Relaxed structures: Pnma Mg2SiO4(101) on Pnma CaH2(001)

1 cell of Mg2SiO4(101) on 3 of CaH2(001), with [010] along [100]; the film is strained by −0.9% and −4.9% in the plane and +1.8% along its normal. The learned potential PET-MAD placed the film on the substrate, for up to three pairs of terminations. DFT then relaxed up to 6 Å on each side of the interface, with the rest of the substrate held and the rest of the film rigid, and the same atoms of each slab alone.

The strained slab of Pnma Mg2SiO4(101) alone (40 Mg, 80 O and 20 Si atoms), relaxed in r2SCAN+rVV10:
140
Lattice="0 5.8846 0 -10.6285 0 0 0 0 34.56" pbc="T T F"
Mg -5.015 3.973 6.73
O -1.96 4.026 6.748
Mg -0.202 4.812 6.701
O -1.565 1.265 6.828
O -6.355 2.726 6.954
O -6.033 5.604 7.264
Si -1.338 2.676 7.583
O -10.386 3.119 7.624
Mg -2.59 5.797 7.747
Mg -7.85 5.767 7.909
O -9.789 5.854 7.864
O -4.048 1.184 8.311
O -4.062 4.506 8.319
Si -6.897 2.788 8.445
Si -5.036 5.835 8.558
O -7.835 4.073 8.834
O -7.829 1.528 8.883
O -1.866 2.748 9.173
O -1.479 5.711 9.315
Si -10.464 5.804 9.33
Mg -9.404 2.863 9.433
Mg -3.903 2.801 9.488
O -5.853 2.829 9.728
O -5.71 5.783 10.029
O -10.216 1.225 10.259
O -10.15 4.519 10.284
Mg -1.57 1.345 10.703
Mg -1.513 4.24 10.692
Mg -6.887 4.284 10.727
Mg -6.883 1.379 10.759
O -3.541 1.542 11.215
O -3.519 4.098 11.194
O -8.108 2.832 11.37
O -7.896 5.764 11.707
Mg -4.43 5.758 11.876
Mg -9.822 5.77 12.012
O -1.234 5.758 12.136
Si -3.209 2.824 12.176
O -1.566 2.812 12.159
O -5.958 1.176 12.634
O -5.945 4.463 12.634
Si -8.785 2.828 12.821
Si -6.869 5.76 12.994
O -9.696 1.527 13.183
O -9.71 4.124 13.18
Si -1.818 5.764 13.639
O -3.794 2.83 13.679
O -3.461 5.776 13.656
Mg -5.836 2.822 13.844
Mg -0.599 2.818 13.929
O -7.767 2.824 14.121
O -7.532 5.768 14.462
O -1.499 1.158 14.605
O -1.484 4.487 14.602
Mg -8.783 1.352 15.093
Mg -3.47 1.351 15.092
Mg -8.785 4.294 15.092
Mg -3.47 4.294 15.093
O -5.442 1.546 15.58
O -5.455 4.101 15.584
O -10.036 2.818 15.723
O -9.801 5.766 16.064
Mg -6.342 5.769 16.256
Mg -1.103 5.766 16.342
Si -5.122 2.824 16.546
O -3.479 2.812 16.529
O -3.145 5.758 16.507
O -7.871 1.176 17.004
O -7.859 4.463 17.004
Si -0.069 2.828 17.191
Si -8.783 5.76 17.364
O -0.981 1.527 17.553
O -0.995 4.124 17.55
O -5.707 2.83 18.049
O -5.374 5.776 18.026
Si -3.731 5.764 18.009
Mg -7.749 2.822 18.214
Mg -2.512 2.818 18.299
O -9.68 2.824 18.491
O -9.445 5.768 18.832
O -3.412 1.158 18.975
O -3.397 4.487 18.972
Mg -5.384 1.351 19.462
Mg -0.067 1.352 19.463
Mg -5.383 4.294 19.463
Mg -0.07 4.294 19.462
O -7.355 1.546 19.95
O -7.368 4.101 19.954
O -1.32 2.818 20.093
O -1.085 5.766 20.434
Mg -8.255 5.769 20.626
Mg -3.017 5.766 20.712
Si -7.035 2.824 20.916
O -5.392 2.812 20.9
O -5.059 5.758 20.877
O -9.784 1.176 21.374
O -9.772 4.463 21.374
Si -1.982 2.828 21.561
Si -0.067 5.76 21.734
O -2.894 1.527 21.923
O -2.908 4.124 21.92
O -7.62 2.83 22.419
O -7.287 5.776 22.396
Si -5.644 5.764 22.38
Mg -9.662 2.822 22.584
Mg -4.424 2.814 22.692
O -0.961 2.836 22.846
O -0.75 5.773 23.178
O -5.317 4.482 23.332
O -5.32 1.152 23.355
Mg -1.969 1.348 23.829
Mg -1.989 4.325 23.801
Mg -7.318 1.313 23.868
Mg -7.283 4.301 23.86
O -9.316 1.576 24.274
O -9.269 4.152 24.29
O -3.165 2.836 24.514
O -3 5.78 24.835
Mg -4.95 5.745 25.09
Mg -10.08 5.795 25.083
O -7.362 2.79 25.238
Si -9.001 2.859 25.234
O -6.989 5.716 25.364
O -1.018 4.477 25.646
O -1.008 1.143 25.698
Si -3.837 2.889 25.99
Si -1.935 5.739 26.103
O -4.825 4.117 26.231
O -4.794 1.556 26.278
Mg -0.999 2.841 26.628
O -9.687 2.905 26.698
O -9.135 0.093 26.886
Mg -6.303 2.84 26.858
Si -7.525 5.629 26.951
O -2.808 2.691 27.261
O -2.442 5.685 27.602
O -7.24 4.263 27.73
O -6.996 1.123 27.786
Mg -3.762 1.064 27.84
Mg -8.805 1.737 27.86
